Relaxed point defects in InAlN2 (Pmc21)

Each is one defect in a periodic cell, named by the atoms that it adds and removes. Nearby atoms may have rearranged, and its site needn't be the most stable one. Unless it was free, the lattice is the bulk crystal's, which may come from another functional.

Sr in place of one Al atom (Al15In16N32Sr, charge -1), loosely relaxed in r2SCAN:
64
Lattice="-6.5874 5.7712 5.372 -6.5874 5.7712 -5.372 -6.5874 -5.7712 5.372" pbc="T T T"
In -6.647 4.676 -2.694
In -9.849 4.805 -2.662
N -9.972 6.892 -2.181
N -8.284 3.605 -1.859
N -4.942 3.671 -1.889
In -9.851 1.001 -0.073
Al -11.53 3.831 -0.127
In -6.589 1.014 -0.019
In -3.294 1.014 -0.02
Al -8.243 3.794 -0.002
Al -4.942 3.806 -0.008
In -9.891 6.815 -0.021
Al -11.53 9.587 -0.013
N -11.53 2.099 0.425
N -6.589 4.629 0.527
N -13.173 4.694 0.466
N -9.887 4.693 0.466
N -13.176 10.441 0.482
N -8.237 2.101 0.815
N -4.942 2.106 0.773
N -11.53 7.898 0.81
In -9.825 -1.096 2.678
In -6.624 -0.966 2.712
Al -14.924 1.924 2.694
Al -8.135 1.925 2.695
Al -4.943 1.98 2.652
In -6.588 4.731 2.69
In -13.206 4.828 2.654
In -9.854 4.827 2.655
Al -14.839 7.735 2.663
Al -11.53 7.741 2.682
Sr -11.528 1.919 2.783
N -16.471 6.843 3.1
N -6.5 1.12 3.191
N -13.2 6.924 3.179
N -9.86 6.923 3.178
N -13.601 0.845 3.344
N -9.456 0.843 3.345
N -4.942 -2.066 3.368
N -8.189 -2.167 3.511
N -14.809 3.648 3.476
N -8.251 3.65 3.476
N -4.942 3.663 3.485
N -11.531 4.132 3.624
In -6.622 -4.771 5.3
Al -8.229 -1.977 5.369
In -13.234 0.97 5.426
In -9.823 0.97 5.427
In -6.582 1.044 5.352
Al -14.815 3.815 5.358
Al -8.244 3.816 5.358
Al -11.53 3.924 5.431
N -9.883 -1.142 5.899
N -16.47 4.669 5.854
N -13.225 4.706 5.926
N -9.836 4.706 5.926
N -11.529 2.126 6.08
N -8.236 -3.669 6.186
N -14.848 2.135 6.177
N -8.211 2.137 6.178
Al -14.808 1.963 8.035
Al -11.53 1.977 8.001
In -9.884 -1.04 8.061
N -13.175 1.072 8.473

Sr in place of one Al atom (Al15In16N32Sr, charge +1), loosely relaxed in r2SCAN:
64
Lattice="-6.5874 5.7712 5.372 -6.5874 5.7712 -5.372 -6.5874 -5.7712 5.372" pbc="T T T"
In -6.652 4.658 -2.721
In -9.869 4.796 -2.672
N -9.971 6.878 -2.169
N -8.281 3.621 -1.865
N -4.942 3.689 -1.897
In -9.857 1.014 -0.086
Al -11.53 3.837 -0.109
In -6.589 1.01 -0.022
In -3.295 1.01 -0.022
Al -8.249 3.808 -0.002
Al -4.941 3.808 -0.012
In -13.155 6.809 -0.012
In -9.905 6.809 -0.012
Al -11.53 9.601 -0.021
N -11.529 2.11 0.489
N -6.588 4.637 0.523
N -13.173 4.7 0.469
N -9.886 4.699 0.47
N -13.181 10.459 0.472
N -8.24 2.109 0.81
N -4.942 2.109 0.768
N -11.529 7.917 0.813
Al -4.942 1.983 2.649
In -13.194 4.815 2.646
In -9.866 4.813 2.646
In -9.819 -1.115 2.65
In -6.603 -0.975 2.701
Al -14.963 1.957 2.681
Al -8.096 1.956 2.68
In -6.585 4.742 2.691
Al -14.823 7.732 2.668
Al -11.53 7.743 2.685
Sr -11.531 1.805 2.828
N -16.467 6.857 3.097
N -6.5 1.107 3.203
N -13.187 6.91 3.18
N -9.872 6.908 3.179
N -4.942 -2.081 3.386
N -13.649 0.844 3.363
N -9.41 0.843 3.362
N -8.191 -2.151 3.508
N -14.806 3.66 3.473
N -8.254 3.66 3.472
N -4.943 3.666 3.48
N -11.53 4.03 3.591
In -6.614 -4.756 5.287
Al -8.222 -1.963 5.371
Al -14.811 3.83 5.353
Al -8.248 3.829 5.353
Al -11.53 3.914 5.413
In -13.254 0.97 5.471
In -9.807 0.971 5.47
N -16.467 4.688 5.844
N -9.883 -1.134 5.895
N -13.209 4.701 5.914
N -9.851 4.7 5.912
N -11.531 2.11 6.072
N -8.232 -3.663 6.182
N -14.862 2.146 6.178
N -8.198 2.145 6.177
Al -14.823 1.962 8.04
Al -11.53 1.98 8.003
In -9.887 -1.029 8.062
N -13.18 1.086 8.469

Sr in place of one Al atom (Al15In16N32Sr, atomic moments summing to 0.7 μB), loosely relaxed in r2SCAN:
64
Lattice="-6.5874 5.7712 5.372 -6.5874 5.7712 -5.372 -6.5874 -5.7712 5.372" pbc="T T T"
In -6.653 4.651 -2.722
In -9.867 4.794 -2.671
N -9.971 6.881 -2.176
N -8.28 3.618 -1.866
N -4.942 3.688 -1.897
In -9.858 1.021 -0.078
Al -11.53 3.83 -0.103
In -6.586 1.014 -0.022
In -3.298 1.015 -0.023
Al -8.245 3.805 -0.003
Al -4.942 3.814 -0.011
In -13.157 6.814 -0.012
In -9.903 6.814 -0.012
Al -11.53 9.597 -0.019
N -11.529 2.105 0.495
N -6.59 4.641 0.52
N -13.174 4.699 0.466
N -9.884 4.698 0.465
N -13.178 10.458 0.473
N -8.233 2.109 0.807
N -4.942 2.116 0.772
N -11.53 7.915 0.812
Al -4.943 1.985 2.649
In -9.869 4.81 2.65
In -9.819 -1.121 2.651
In -6.605 -0.978 2.702
Al -14.959 1.958 2.675
Al -8.1 1.958 2.675
In -16.472 4.743 2.691
In -6.587 4.744 2.691
In -13.191 4.81 2.65
Al -14.827 7.733 2.665
Al -11.529 7.741 2.681
Sr -11.529 1.793 2.842
N -16.469 6.855 3.098
N -6.501 1.11 3.196
N -13.19 6.913 3.178
N -9.868 6.912 3.177
N -4.942 -2.081 3.389
N -13.653 0.84 3.36
N -9.406 0.839 3.36
N -8.192 -2.153 3.507
N -14.812 3.658 3.472
N -8.247 3.657 3.471
N -4.943 3.668 3.481
N -11.53 4.029 3.589
In -6.614 -4.749 5.295
Al -8.226 -1.966 5.369
Al -14.813 3.826 5.351
Al -8.246 3.825 5.351
Al -11.53 3.912 5.408
In -13.249 0.977 5.474
In -9.81 0.977 5.474
N -16.468 4.687 5.845
N -9.882 -1.13 5.892
N -13.212 4.702 5.915
N -9.847 4.702 5.913
N -11.53 2.116 6.075
N -8.239 -3.662 6.179
N -14.859 2.147 6.178
N -8.2 2.146 6.177
Al -14.82 1.962 8.038
Al -11.53 1.979 8.004
N -13.178 1.085 8.471
